Relaxed surfaces of MgBeP2S6 (P-31c)

Miller indices refer to the conventional cell with roughly a = 5.8 Å, c = 12.4 Å. A slab's termination, or an adsorbate's site, needn't be the most stable one. Unless it was free, the lattice is the bulk crystal's, which may come from another functional.

A (0001) slab (2 Be, 2 Mg, 4 P and 12 S atoms), relaxed in r2SCAN+rVV10:
20
Lattice="5.89 0 0 -2.945 5.1009 0 0 0 23.8344" pbc="T T F"
S -0.864 1.623 7.149
S 1.972 3.541 7.149
S -1.108 5.038 7.149
P 0 3.401 7.631
Be 0 0 8.688
Mg 2.945 1.7 8.706
P 0 3.401 9.796
S 0.868 1.622 10.263
S -1.974 3.539 10.263
S 1.107 5.041 10.263
S 1.838 0.06 13.571
S 4.919 1.562 13.571
S 2.077 3.479 13.571
P 2.945 1.7 14.038
Be 0 0 15.147
Mg 0 3.401 15.129
P 2.945 1.7 16.204
S 4.053 0.063 16.686
S 0.973 1.56 16.686
S 3.809 3.478 16.686

A (1 1 -2 10) slab (18 Be, 18 Mg, 36 P and 108 S atoms), relaxed in r2SCAN+rVV10 with the first 84 atoms held:
180
Lattice="10.2018 0 0 0 32.113 0 0 0 28.1424" pbc="T T F"
Be 0 9.231 11.723
Mg 6.801 9.231 11.723
Be 5.101 25.287 11.723
Mg 8.501 25.287 11.723
S 6.723 13.348 11.816
S 8.579 29.405 11.816
P 8.501 12.363 11.903
S 3.538 13.442 11.857
S 10.143 13.566 11.911
P 6.801 28.42 11.903
S 1.563 29.499 11.857
S 5.16 29.623 11.911
S 5.042 7.596 12.709
P 3.401 8.799 12.716
S 0.059 23.652 12.709
P 1.7 24.855 12.716
S 8.639 7.72 12.763
S 1.622 7.814 12.804
S 6.664 23.776 12.763
S 3.479 23.87 12.804
Mg 1.7 11.931 12.897
Be 5.101 11.931 12.897
Be 0 27.988 12.897
Mg 3.401 27.988 12.897
S 6.664 0.086 13.031
S 1.622 16.049 12.99
S 8.639 16.143 13.031
S 3.479 32.105 12.99
S 0.059 0.21 13.085
P 3.401 15.064 13.078
S 5.042 16.267 13.085
P 1.7 31.121 13.078
S 10.143 10.297 13.883
S 3.538 10.421 13.937
P 8.501 11.499 13.89
S 5.16 26.353 13.883
S 1.563 26.477 13.937
P 6.801 27.556 13.89
S 6.723 10.515 13.978
S 8.579 26.571 13.978
Be 0 14.632 14.071
Mg 6.801 14.632 14.071
Be 5.101 30.689 14.071
Mg 8.501 30.689 14.071
S 8.579 2.693 14.165
S 1.563 2.787 14.205
S 6.723 18.75 14.165
S 3.538 18.844 14.205
P 6.801 1.708 14.252
S 5.16 2.911 14.259
P 8.501 17.765 14.252
S 10.143 18.968 14.259
S 5.042 12.997 15.057
S 8.639 13.121 15.111
P 3.401 14.2 15.065
S 0.059 29.054 15.057
S 6.664 29.178 15.111
P 1.7 30.257 15.065
Be 0 1.276 15.245
Mg 3.401 1.276 15.245
S 1.622 13.215 15.152
Mg 1.7 17.333 15.245
Be 5.101 17.333 15.245
S 3.479 29.272 15.152
S 3.479 5.394 15.339
S 1.622 21.45 15.339
P 1.7 4.409 15.426
S 6.664 5.488 15.38
S 0.059 5.612 15.434
P 3.401 20.466 15.426
S 8.639 21.544 15.38
S 5.042 21.668 15.434
P 6.801 0.844 16.239
S 10.143 15.698 16.232
P 8.501 16.901 16.239
S 5.16 31.755 16.232
S 3.538 15.822 16.285
S 6.723 15.916 16.326
S 1.563 31.879 16.285
S 8.579 31.973 16.326
Be 5.101 3.977 16.42
Mg 8.501 3.977 16.42
Be 0 20.034 16.42
Mg 6.801 20.034 16.42
S 3.143 3.168 6.291
S 1.958 19.224 6.291
P 3.235 4.378 7.764
S 4.975 5.575 7.826
P 1.866 20.435 7.764
S 0.126 21.632 7.826
S 1.542 5.572 8.141
S 3.559 21.628 8.141
S 8.573 4.987 8.53
S 6.73 21.043 8.53
S 3.376 8.271 9.26
S 1.724 24.328 9.26
S 9.97 8.075 9.43
S 5.332 24.132 9.43
Be 0.418 4.373 9.479
S 6.658 7.757 9.47
Be 4.683 20.43 9.479
S 8.645 23.813 9.47
Mg 6.356 4.224 9.608
Be 4.721 6.639 9.58
P 8.444 6.761 9.603
Mg 8.947 20.28 9.608
Be 0.38 22.696 9.58
P 6.858 22.818 9.603
P 3.361 3.497 9.781
P 1.74 19.553 9.781
S 4.92 2.246 9.915
S 0.181 18.302 9.915
S 1.539 2.638 10.014
S 3.562 18.695 10.014
Mg 1.749 6.696 10.475
Mg 3.352 22.752 10.475
S 1.577 10.643 10.638
S 3.524 26.699 10.638
P 3.389 9.709 10.73
S 8.633 10.726 10.68
S 5.038 10.888 10.722
P 1.712 25.766 10.73
S 6.67 26.782 10.68
S 0.063 26.945 10.722
S 3.777 5.21 10.985
S 1.324 21.267 10.985
S 0.162 4.981 11.545
S 4.939 21.038 11.545
P 8.579 6.018 11.642
P 6.724 22.074 11.642
S 6.991 4.862 11.941
S 8.312 20.918 11.941
S 8.312 8.346 16.201
S 6.991 24.402 16.201
P 6.724 7.19 16.5
P 8.579 23.247 16.5
S 4.939 8.226 16.598
S 0.162 24.283 16.598
S 1.324 7.998 17.158
S 3.777 24.054 17.158
S 0.063 2.319 17.42
P 1.712 3.498 17.412
S 5.038 18.376 17.42
P 3.389 19.555 17.412
S 6.67 2.482 17.463
S 3.524 2.565 17.504
S 8.633 18.538 17.463
S 1.577 18.622 17.504
Mg 3.352 6.512 17.668
Mg 1.749 22.569 17.668
S 3.562 10.57 18.128
S 1.539 26.626 18.128
S 0.181 10.962 18.227
S 4.92 27.018 18.227
P 1.74 9.711 18.362
P 3.361 25.768 18.362
P 6.858 6.446 18.539
Mg 8.947 8.984 18.534
P 8.444 22.503 18.539
Mg 6.356 25.04 18.534
Be 0.38 6.569 18.563
Be 4.721 22.625 18.563
S 5.332 5.132 18.713
S 8.645 5.451 18.672
Be 4.683 8.834 18.663
S 9.97 21.189 18.713
S 6.658 21.507 18.672
Be 0.418 24.891 18.663
S 1.724 4.936 18.883
S 3.376 20.993 18.883
S 6.73 8.221 19.613
S 8.573 24.278 19.613
S 3.559 7.636 20.002
S 1.542 23.692 20.002
S 0.126 7.632 20.317
S 4.975 23.689 20.317
P 1.866 8.83 20.378
P 3.235 24.886 20.378
S 1.958 10.04 21.851
S 3.143 26.096 21.851
